Relaxed structures from a DFT study of the fcc Cu(111) / 7 atomic planes of Ta-terminated rock-salt TaN(111) / fcc Cu(111) junction

They can include metastable forms and reference structures, such as a clean host or a free molecule. Learned potentials proposed many of the starting structures, and made any amorphous part.

The stack (Cu128N27Ta36), relaxed in r2SCAN under constraints:
191
Lattice="9.1866 0 0 -4.5933 7.9558 0 0 0 42" pbc="T T F"
Cu 5.3 0.204 6.5
Cu 2.827 0.816 6.5
Cu 0.353 1.428 6.5
Cu 7.067 2.04 6.5
Cu 4.593 2.652 6.5
Cu 2.12 3.264 6.5
Cu -0.353 3.876 6.5
Cu 6.36 4.488 6.5
Cu 3.887 5.1 6.5
Cu 1.413 5.712 6.5
Cu -1.06 6.324 6.5
Cu -3.533 6.936 6.5
Cu 3.18 7.548 6.5
Cu 1.413 0.408 8.553
Cu 8.127 1.02 8.553
Cu 5.653 1.632 8.553
Cu 3.18 2.244 8.553
Cu 0.707 2.856 8.553
Cu -1.767 3.468 8.553
Cu 4.947 4.08 8.553
Cu 2.473 4.692 8.553
Cu 0 5.304 8.553
Cu -2.473 5.916 8.553
Cu 4.24 6.528 8.553
Cu 1.767 7.14 8.553
Cu -0.707 7.752 8.553
Cu 0 0.01 10.593
Cu 6.712 0.615 10.583
Cu 4.241 1.208 10.596
Cu 1.764 1.841 10.595
Cu -0.699 2.459 10.597
Cu 6.007 3.048 10.607
Cu 3.532 3.646 10.597
Cu 1.047 4.279 10.597
Cu -1.431 4.9 10.61
Cu 5.3 5.501 10.59
Cu 2.817 6.099 10.571
Cu 0.334 6.723 10.607
Cu -2.136 7.34 10.604
Cu 5.35 0.193 12.642
Cu 2.818 0.833 12.629
Cu 7.141 2.036 12.646
Cu 3.874 5.064 12.609
Cu 1.409 5.725 12.641
Cu 3.169 7.488 12.579
Cu 0.374 1.444 12.675
Cu 4.588 2.608 12.672
Cu 2.09 3.306 12.664
Cu -0.376 3.946 12.664
Cu 6.322 4.459 12.666
Cu -1.122 6.362 12.703
Cu -3.596 6.919 12.658
Cu 8.182 0.64 14.647
Cu 1.467 0.313 14.678
Cu 5.841 1.67 14.668
Cu 3.016 2.311 14.696
Cu 0.593 2.923 14.719
Cu 4.728 4.069 14.71
Cu 0.116 5.562 14.716
Cu -2.676 5.855 14.732
Cu 2.907 6.012 14.672
Cu -0.568 7.953 14.666
Cu -1.761 3.554 14.77
Ta 1.392 7.138 16.544
Ta 2.918 4.29 16.723
Ta 4.516 7.055 16.659
Ta 1.413 1.73 16.847
Ta 4.437 1.73 16.826
Ta 7.527 1.76 16.837
Ta -1.686 7.064 16.804
Ta -0.135 4.328 16.957
Ta 5.998 4.334 16.973
N 1.462 5.417 17.808
N 4.327 5.361 17.921
N 2.96 7.876 17.99
N -1.615 5.38 18.073
N -3.231 7.885 18.093
N -0.102 7.874 18.065
N -0.116 2.423 18.203
N 5.98 2.404 18.171
N 2.909 2.503 18.19
Ta -1.689 3.501 19.247
Ta 4.484 3.55 19.227
Ta 1.378 3.607 19.257
Ta -3.262 6.066 19.324
Ta -0.01 6.085 19.34
Ta 2.844 6.127 19.327
Ta 6.034 0.595 19.437
Ta -0.126 0.658 19.511
Ta 2.889 0.678 19.491
N 4.476 1.735 20.414
N 1.403 1.84 20.548
N 7.491 1.788 20.593
N -0.168 4.248 20.686
N 2.923 4.259 20.675
N 6.014 4.264 20.674
N -1.644 6.741 20.721
N 4.439 6.694 20.786
N 1.349 6.78 20.871
Ta 2.934 7.837 21.8
Ta -3.209 7.863 21.801
Ta -0.177 7.938 21.897
Ta -0.124 2.434 21.998
Ta 3.018 2.379 21.959
Ta 5.859 2.398 21.964
Ta 4.461 4.938 22.079
Ta -1.633 5.034 22.095
Ta 1.354 5.008 22.102
N 2.938 6.045 23.145
N -3.211 6.087 23.136
N -0.162 0.594 23.197
N -0.135 6.15 23.182
N 2.9 0.616 23.298
N 5.989 0.635 23.27
N 1.499 3.149 23.307
N -1.782 3.172 23.267
N 4.407 3.162 23.479
Ta -0.153 4.174 24.338
Ta 1.325 1.433 24.526
Ta 7.562 1.49 24.545
Ta 5.956 4.243 24.456
Ta 2.876 4.255 24.504
Ta -1.691 6.764 24.537
Ta 1.429 6.791 24.528
Ta 4.445 6.8 24.505
Ta 4.46 1.418 24.658
Cu -0.33 2.724 26.607
Cu 1.182 4.761 26.615
Cu -1.315 5.058 26.611
Cu 2.448 0.084 26.748
Cu -0.006 0.335 26.69
Cu 2.204 2.524 26.668
Cu 6.396 2.991 26.651
Cu 4.176 4.011 26.748
Cu 5.647 5.959 26.676
Cu 3.073 6.247 26.69
Cu 0.121 7.063 26.727
Cu 6.669 0.532 26.762
Cu 4.428 1.571 27.118
Cu 0.592 1.76 28.732
Cu -0.17 4.183 28.733
Cu -2.652 4.738 28.735
Cu 1.55 6.063 28.745
Cu 7.306 2.269 28.778
Cu 2.344 3.676 28.793
Cu 4.106 5.436 28.819
Cu -0.997 6.619 28.806
Cu -3.39 7.268 28.808
Cu 3.357 7.822 28.818
Cu 5.459 0.462 28.946
Cu 2.964 1.168 28.939
Cu 4.826 2.995 28.953
Cu 0.883 3.178 30.831
Cu -1.585 3.779 30.829
Cu 0.169 5.615 30.832
Cu 4.044 0.094 30.907
Cu 1.564 0.719 30.889
Cu 8.322 1.336 30.854
Cu 5.854 1.943 30.905
Cu 3.347 2.582 30.907
Cu 5.132 4.422 30.897
Cu 2.643 5.027 30.858
Cu -2.314 6.215 30.862
Cu 4.414 6.845 30.884
Cu 1.957 7.439 30.894
Cu 0.171 0.309 32.918
Cu 6.884 0.921 32.918
Cu 4.41 1.533 32.918
Cu 1.937 2.145 32.918
Cu -0.536 2.757 32.918
Cu 6.177 3.369 32.918
Cu 3.704 3.981 32.918
Cu 1.23 4.593 32.918
Cu -1.243 5.205 32.918
Cu 5.47 5.817 32.918
Cu 2.997 6.429 32.918
Cu 0.524 7.041 32.918
Cu -1.949 7.653 32.918
Cu 5.47 0.513 34.972
Cu 2.997 1.125 34.972
Cu 0.524 1.737 34.972
Cu 7.237 2.349 34.972
Cu 4.764 2.961 34.972
Cu 2.29 3.573 34.972
Cu -0.183 4.185 34.972
Cu -2.656 4.797 34.972
Cu 4.057 5.409 34.972
Cu 1.584 6.021 34.972
Cu -0.889 6.633 34.972
Cu -3.363 7.245 34.972
Cu 3.35 7.857 34.972

One of the parted halves (Cu65), relaxed in r2SCAN with the first 26 atoms held:
65
Lattice="9.1866 0 0 -4.5933 7.9558 0 0 0 42" pbc="T T F"
Cu 5.3 0.204 6.5
Cu 2.827 0.816 6.5
Cu 0.353 1.428 6.5
Cu 7.067 2.04 6.5
Cu 4.593 2.652 6.5
Cu 2.12 3.264 6.5
Cu -0.353 3.876 6.5
Cu 6.36 4.488 6.5
Cu 3.887 5.1 6.5
Cu 1.413 5.712 6.5
Cu -1.06 6.324 6.5
Cu -3.533 6.936 6.5
Cu 3.18 7.548 6.5
Cu 1.413 0.408 8.553
Cu 8.127 1.02 8.553
Cu 5.653 1.632 8.553
Cu 3.18 2.244 8.553
Cu 0.707 2.856 8.553
Cu -1.767 3.468 8.553
Cu 4.947 4.08 8.553
Cu 2.473 4.692 8.553
Cu 0 5.304 8.553
Cu -2.473 5.916 8.553
Cu 4.24 6.528 8.553
Cu 1.767 7.14 8.553
Cu -0.707 7.752 8.553
Cu 9.183 0.002 10.601
Cu 6.71 0.614 10.6
Cu 4.237 1.225 10.6
Cu 1.764 1.838 10.599
Cu -0.709 2.45 10.6
Cu 6.004 3.062 10.601
Cu 3.529 3.674 10.601
Cu 1.056 4.286 10.601
Cu -1.417 4.898 10.6
Cu 5.296 5.51 10.601
Cu 2.824 6.121 10.601
Cu 0.35 6.733 10.6
Cu -2.124 7.345 10.6
Cu 5.296 0.209 12.647
Cu 2.822 0.819 12.647
Cu 0.35 1.433 12.648
Cu 7.063 2.043 12.648
Cu 4.588 2.656 12.647
Cu 2.114 3.267 12.648
Cu -0.36 3.881 12.648
Cu 6.355 4.491 12.648
Cu 3.882 5.103 12.649
Cu 1.408 5.716 12.648
Cu -1.066 6.328 12.648
Cu -3.539 6.94 12.65
Cu 3.175 7.551 12.649
Cu 1.408 0.412 14.677
Cu 8.121 1.023 14.678
Cu 5.648 1.636 14.677
Cu 3.176 2.248 14.676
Cu 0.7 2.86 14.675
Cu -1.772 3.471 14.677
Cu 4.943 4.084 14.677
Cu 2.468 4.696 14.676
Cu -0.006 5.308 14.677
Cu -2.478 5.92 14.677
Cu 4.235 6.532 14.679
Cu 1.761 7.143 14.677
Cu -0.711 7.757 14.677

One of the parted halves (Cu65N27Ta36), relaxed in r2SCAN with the first 26 atoms held:
128
Lattice="9.1866 0 0 -4.5933 7.9558 0 0 0 42" pbc="T T F"
Cu 7.668 0.464 32.953
Cu 5.194 1.076 32.953
Cu 2.721 1.688 32.953
Cu 0.248 2.3 32.953
Cu 6.961 2.912 32.953
Cu 4.488 3.524 32.953
Cu 2.014 4.136 32.953
Cu -0.459 4.748 32.953
Cu -2.932 5.36 32.953
Cu 3.781 5.972 32.953
Cu 1.308 6.584 32.953
Cu -1.165 7.196 32.953
Cu -3.639 7.808 32.953
Cu 6.254 0.056 35.006
Cu 3.781 0.668 35.006
Cu 1.308 1.28 35.006
Cu 8.021 1.892 35.006
Cu 5.548 2.504 35.006
Cu 3.074 3.116 35.006
Cu 0.601 3.728 35.006
Cu -1.872 4.34 35.006
Cu 4.841 4.952 35.006
Cu 2.368 5.564 35.006
Cu -0.105 6.176 35.006
Cu -2.579 6.788 35.006
Cu 4.134 7.4 35.006
Ta 4.226 1.201 16.845
Ta 7.299 1.19 16.832
Ta 2.676 3.889 16.846
Ta 5.74 3.868 16.845
Ta 4.2 6.557 16.835
Ta -0.28 3.902 16.908
Ta 1.185 6.542 16.859
Ta -1.834 6.588 16.908
Ta 1.179 1.233 17.025
N -1.961 4.719 17.978
N 5.768 2.095 18.102
N -0.543 2.202 18.105
N 4.221 4.777 18.104
N -3.435 7.215 18.106
N 2.971 2.269 18.193
N 1.318 4.851 18.168
N 2.715 7.426 18.174
N -0.214 7.504 18.169
Ta 2.681 0.393 19.231
Ta 1.198 2.96 19.229
Ta -0.401 5.629 19.218
Ta 8.937 0.41 19.261
Ta 7.211 3.082 19.435
Ta 5.803 5.534 19.432
Ta 4.424 3.106 19.513
Ta 5.887 0.451 19.559
Ta 2.856 5.701 19.561
N 1.116 6.499 20.48
N 4.146 1.206 20.631
N 2.637 3.817 20.626
N 1.265 1.286 20.667
N 7.574 1.327 20.744
N -0.266 3.935 20.662
N -1.8 6.595 20.664
N 4.457 6.722 20.739
N 6.021 4.036 20.976
Ta 5.827 2.12 21.843
Ta 4.262 4.813 21.852
Ta 2.692 7.411 21.903
Ta 1.289 4.954 22.012
Ta -0.13 7.429 22.011
Ta -0.146 2.209 22.106
Ta 2.802 2.177 22.064
Ta -1.619 4.93 22.144
Ta -3.246 7.558 22.108
N 8.804 0.354 23.202
N 7.359 3.046 23.181
N 4.415 3.091 23.214
N 5.815 5.686 23.18
N 3.03 0.389 23.328
N 5.946 0.457 23.313
N 1.396 3.263 23.344
N 2.882 5.761 23.318
N -0.06 5.812 23.535
Ta 1.339 1.329 24.34
Ta -0.242 3.912 24.515
Ta 5.937 3.988 24.527
Ta -1.787 6.586 24.502
Ta 4.403 1.4 24.582
Ta 7.473 1.39 24.579
Ta 2.967 3.983 24.582
Ta 4.462 6.651 24.571
Ta 1.444 6.704 24.684
Cu 2.674 1.895 26.633
Cu 0.151 2.189 26.637
Cu -3.451 7.836 26.636
Cu 7.102 3.081 26.721
Cu 4.582 3.368 26.727
Cu 1.577 4.189 26.71
Cu -3.125 5.451 26.708
Cu -0.922 7.582 26.693
Cu 7.874 0.113 26.771
Cu 5.664 1.092 26.803
Cu -0.699 5.141 26.783
Cu 3.567 5.624 26.785
Cu 1.285 6.586 27.145
Cu 3.829 0.778 28.815
Cu 1.317 1.302 28.761
Cu 8.018 1.849 28.773
Cu 3.033 3.174 28.765
Cu 0.497 3.731 28.828
Cu 4.85 4.923 28.844
Cu -2.516 6.83 28.765
Cu 4.219 7.321 28.845
Cu 5.591 2.533 28.857
Cu -1.907 4.378 28.853
Cu 6.319 0.074 28.982
Cu 2.362 5.524 28.975
Cu -0.152 6.22 28.983
Cu 2.372 0.278 30.863
Cu -0.093 0.879 30.865
Cu 6.621 1.514 30.927
Cu 4.128 2.124 30.888
Cu 1.66 2.717 30.863
Cu -0.822 3.314 30.893
Cu 5.904 3.939 30.92
Cu 3.448 4.534 30.924
Cu 0.944 5.149 30.94
Cu -1.542 5.775 30.931
Cu 5.223 6.381 30.898
Cu 2.751 6.996 30.943
Cu 0.242 7.638 30.939

One of the parted halves (Cu64N27Ta36), relaxed in r2SCAN with the first 26 atoms held:
127
Lattice="9.1866 0 0 -4.5933 7.9558 0 0 0 42" pbc="T T F"
Cu 5.3 0.204 6.5
Cu 2.827 0.816 6.5
Cu 0.353 1.428 6.5
Cu 7.067 2.04 6.5
Cu 4.593 2.652 6.5
Cu 2.12 3.264 6.5
Cu -0.353 3.876 6.5
Cu 6.36 4.488 6.5
Cu 3.887 5.1 6.5
Cu 1.413 5.712 6.5
Cu -1.06 6.324 6.5
Cu -3.533 6.936 6.5
Cu 3.18 7.548 6.5
Cu 1.413 0.408 8.553
Cu 8.127 1.02 8.553
Cu 5.653 1.632 8.553
Cu 3.18 2.244 8.553
Cu 0.707 2.856 8.553
Cu -1.767 3.468 8.553
Cu 4.947 4.08 8.553
Cu 2.473 4.692 8.553
Cu 0 5.304 8.553
Cu -2.473 5.916 8.553
Cu 4.24 6.528 8.553
Cu 1.767 7.14 8.553
Cu -0.707 7.752 8.553
Cu 6.715 0.599 10.594
Cu 4.235 1.22 10.565
Cu 1.786 1.855 10.592
Cu -0.696 2.439 10.619
Cu 6.018 3.021 10.603
Cu 3.531 3.674 10.592
Cu 1.047 4.29 10.617
Cu -1.423 4.872 10.624
Cu 5.298 5.481 10.597
Cu 2.806 6.12 10.586
Cu 0.308 6.737 10.589
Cu -2.136 7.33 10.597
Cu -4.581 7.953 10.59
Cu 5.299 0.248 12.617
Cu 2.858 0.775 12.613
Cu 0.477 1.437 12.639
Cu 4.547 2.634 12.615
Cu 3.827 5.147 12.622
Cu 1.313 5.815 12.628
Cu 3.243 7.547 12.618
Cu 7.138 1.965 12.701
Cu 2.132 3.336 12.69
Cu -0.353 3.863 12.709
Cu 6.314 4.36 12.668
Cu -1.16 6.281 12.699
Cu -3.574 6.856 12.65
Cu 1.668 0.021 14.672
Cu 8.592 0.89 14.706
Cu 5.594 1.816 14.706
Cu 3.061 2.09 14.708
Cu 4.49 4.073 14.672
Cu 2.259 5.046 14.667
Cu -2.74 5.545 14.746
Cu 1.973 7.503 14.661
Cu -0.504 7.683 14.711
Cu 0.823 2.931 14.809
Cu -1.673 3.267 14.809
Cu -0.177 5.311 14.809
Ta 4.225 6.501 16.147
Ta 7.239 1.208 16.835
Ta 2.753 3.833 16.848
Ta 4.245 1.187 16.859
Ta 5.786 3.787 16.879
Ta 1.196 6.492 16.873
Ta -1.858 6.61 16.936
Ta 1.258 1.207 16.963
Ta -0.295 3.861 17.029
N -3.809 7.152 17.642
N -1.977 4.768 18.022
N -0.395 1.968 18.053
N 4.281 4.758 18.077
N 2.766 7.396 18.086
N 5.76 2.081 18.166
N 2.881 2.174 18.232
N 1.393 4.822 18.187
N -0.193 7.47 18.21
Ta -0.348 5.589 19.243
Ta 9.041 0.246 19.302
Ta 2.723 0.319 19.334
Ta 1.171 2.983 19.279
Ta -3.338 5.808 19.302
Ta 7.377 3.007 19.38
Ta 5.914 0.437 19.54
Ta 2.931 5.696 19.486
Ta 4.424 3.06 19.571
N 1.172 6.489 20.428
N 2.676 3.775 20.645
N 4.176 1.188 20.693
N 1.295 1.291 20.74
N 7.614 1.293 20.743
N -0.242 3.915 20.74
N -1.73 6.558 20.75
N 6.076 4.076 20.755
N 4.473 6.662 20.832
Ta 5.864 2.144 21.806
Ta 4.323 4.761 21.811
Ta 1.396 4.968 21.927
Ta 2.713 7.409 21.907
Ta -0.033 7.43 21.967
Ta 2.817 2.131 22.137
Ta -0.133 2.137 22.165
Ta -1.664 4.87 22.16
Ta -3.247 7.543 22.159
N 8.778 0.281 23.224
N 7.369 3 23.231
N 4.453 3.09 23.222
N 5.828 5.649 23.23
N 3.093 0.325 23.271
N 5.975 0.472 23.29
N 1.381 3.283 23.26
N 2.936 5.712 23.278
N -0.078 5.756 23.361
Ta 1.369 1.31 24.37
Ta 4.452 1.356 24.524
Ta -0.204 3.92 24.482
Ta 2.931 3.955 24.539
Ta 5.965 3.959 24.536
Ta -1.748 6.599 24.484
Ta 1.386 6.609 24.547
Ta 7.512 1.34 24.558
Ta 4.477 6.615 24.551

One of the parted halves (Cu65), relaxed in r2SCAN with the first 26 atoms held:
65
Lattice="9.1866 0 0 -4.5933 7.9558 0 0 0 42" pbc="T T F"
Cu 7.668 0.464 32.953
Cu 5.194 1.076 32.953
Cu 2.721 1.688 32.953
Cu 0.248 2.3 32.953
Cu 6.961 2.912 32.953
Cu 4.488 3.524 32.953
Cu 2.014 4.136 32.953
Cu -0.459 4.748 32.953
Cu -2.932 5.36 32.953
Cu 3.781 5.972 32.953
Cu 1.308 6.584 32.953
Cu -1.165 7.196 32.953
Cu -3.639 7.808 32.953
Cu 6.254 0.056 35.006
Cu 3.781 0.668 35.006
Cu 1.308 1.28 35.006
Cu 8.021 1.892 35.006
Cu 5.548 2.504 35.006
Cu 3.074 3.116 35.006
Cu 0.601 3.728 35.006
Cu -1.872 4.34 35.006
Cu 4.841 4.952 35.006
Cu 2.368 5.564 35.006
Cu -0.105 6.176 35.006
Cu -2.579 6.788 35.006
Cu 4.134 7.4 35.006
Cu 7.667 0.466 26.832
Cu 5.193 1.077 26.833
Cu 2.72 1.689 26.833
Cu 0.247 2.301 26.832
Cu 6.96 2.913 26.828
Cu 4.486 3.525 26.833
Cu 2.014 4.137 26.833
Cu -0.461 4.749 26.828
Cu -2.933 5.361 26.83
Cu 3.78 5.973 26.83
Cu 1.308 6.585 26.833
Cu -1.166 7.197 26.831
Cu -3.64 7.809 26.831
Cu 6.256 0.057 28.861
Cu 3.779 0.669 28.861
Cu 1.307 1.281 28.86
Cu 8.02 1.894 28.859
Cu 5.548 2.506 28.86
Cu 3.074 3.116 28.862
Cu 0.599 3.729 28.86
Cu -1.874 4.341 28.858
Cu 4.84 4.955 28.86
Cu 2.368 5.565 28.862
Cu -0.105 6.177 28.859
Cu -2.578 6.788 28.859
Cu 4.136 7.403 28.86
Cu 2.365 0.261 30.907
Cu -0.107 0.875 30.907
Cu 6.605 1.486 30.907
Cu 4.133 2.097 30.908
Cu 1.659 2.709 30.907
Cu -0.815 3.322 30.907
Cu 5.899 3.934 30.907
Cu 3.427 4.546 30.908
Cu 0.953 5.157 30.907
Cu -1.519 5.769 30.906
Cu 5.194 6.381 30.907
Cu 2.721 6.995 30.908
Cu 0.246 7.605 30.906
